Relaxed structures from a DFT study of these cases:
- an inhibitor layer of dichlorodimethylsilane (bound by SiMe2Cl2 + H* → SiC2H6Cl* + HCl) on amorphous SiO2 with 4.1 OH per nm²
- a full inhibitor layer of dichlorodimethylsilane (bound by SiMe2Cl2 + H* → SiC2H6Cl* + HCl) on amorphous SiO2 with 4.1 OH per nm²

They can include metastable forms and reference structures, such as a clean host or a free molecule. Learned potentials proposed many of the starting structures, and made any amorphous part.

A slab (H12O60Si29), relaxed in r2SCAN+rVV10 with the first 34 atoms held:
101
Lattice="12.0481 0 0 -0.1842 12.0409 0 0 0 27.5" pbc="T T F"
H 6.495 8.504 6
H 1.397 2.37 6.221
H 5.891 4.253 6.189
H 11.44 11.547 6.235
O 0.269 11.591 6.618
O 0.771 2.226 6.933
O 8.161 3.645 7.092
H 10.633 4.226 7.212
Si 6.606 3.958 7.436
Si 6.571 8.685 7.449
Si 0.771 0.764 7.654
O 7.192 10.182 7.743
H 2.94 4.14 7.884
Si 9.444 3.98 8.027
O 5.941 2.668 8.148
O 7.549 7.546 8.092
O 5.076 8.57 8.086
O 2.237 0.405 8.21
O 6.488 5.182 8.481
O 9.145 0.083 8.704
O 11.695 0.874 8.784
O 9.067 5.368 8.81
O 3.884 10.753 8.875
O 9.703 2.679 8.951
Si 7.654 6.183 8.968
Si 7.948 10.878 9
Si 3.326 0.06 9.347
Si 10.2 1.178 9.301
Si 4.285 9.267 9.312
O 8.806 9.659 9.647
O 2.968 8.441 9.835
O 6.863 11.426 10.101
O 5.329 9.28 10.562
O 2.308 11.819 10.685
Si 3.014 4.295 9.331
O 3.012 5.891 9.459
O 4.472 1.164 9.661
Si 5.366 2.515 9.669
O 4.384 3.747 9.988
O 1.806 3.596 10.161
O 7.319 6.42 10.535
Si 2.851 7.02 10.571
O 6.531 2.625 10.808
O 10.348 1.09 10.902
Si 9.199 9.472 11.214
O 1.409 6.787 11.282
O 10.688 9.989 11.493
O 11.729 3.266 11.561
O 4.135 7.028 11.575
Si 1.297 3.308 11.674
O 8.999 7.959 11.715
Si 7.107 11.489 11.705
O 9.046 3.174 11.785
Si 10.452 2.351 11.923
Si 4.96 8.402 11.91
O 7.96 0.861 12.042
Si 7.608 2.435 12.011
Si 7.653 7.084 11.964
Si 2.015 0.281 12.143
O 8.185 10.364 12.102
O 1.954 1.915 12.22
O 0.34 11.779 12.37
O 6.407 8.001 12.49
O 1.685 4.57 12.653
Si 1.178 6.122 12.747
O 5.865 11.314 12.726
O 3.963 9.256 12.846
Si 11.434 10.568 12.803
O 7.933 6.049 13.168
O 11.713 6.149 13.349
O 2.771 11.625 13.268
O 10.724 1.805 13.411
O 0.237 9.307 13.352
O 7.123 2.764 13.52
O 1.967 7.169 13.722
O 10.374 11.214 13.869
Si 3.373 10.277 13.956
Si 1.178 8.457 14.366
Si 5.954 11.276 14.378
Si 10.292 0.674 14.481
H 8.018 10.408 14.495
Si 8.233 6.459 14.724
O 9.699 7.184 14.746
O 8.74 0.946 14.817
Si 11.195 6.621 14.836
O 6.221 0.73 14.944
Si 7.374 1.856 14.87
O 2.286 9.5 14.883
O 7.137 10.265 14.861
O 4.578 10.669 14.938
H 7.024 8.334 15.138
O 7.109 7.397 15.37
O 0.154 7.765 15.424
O 8.351 5.106 15.622
O 11.203 0.794 15.812
O 11.119 5.34 15.849
H 9.251 4.94 15.945
H 7.532 3.704 16.061
H 11.924 4.906 16.135
O 7.314 2.759 16.183
H 10.794 1.146 16.603
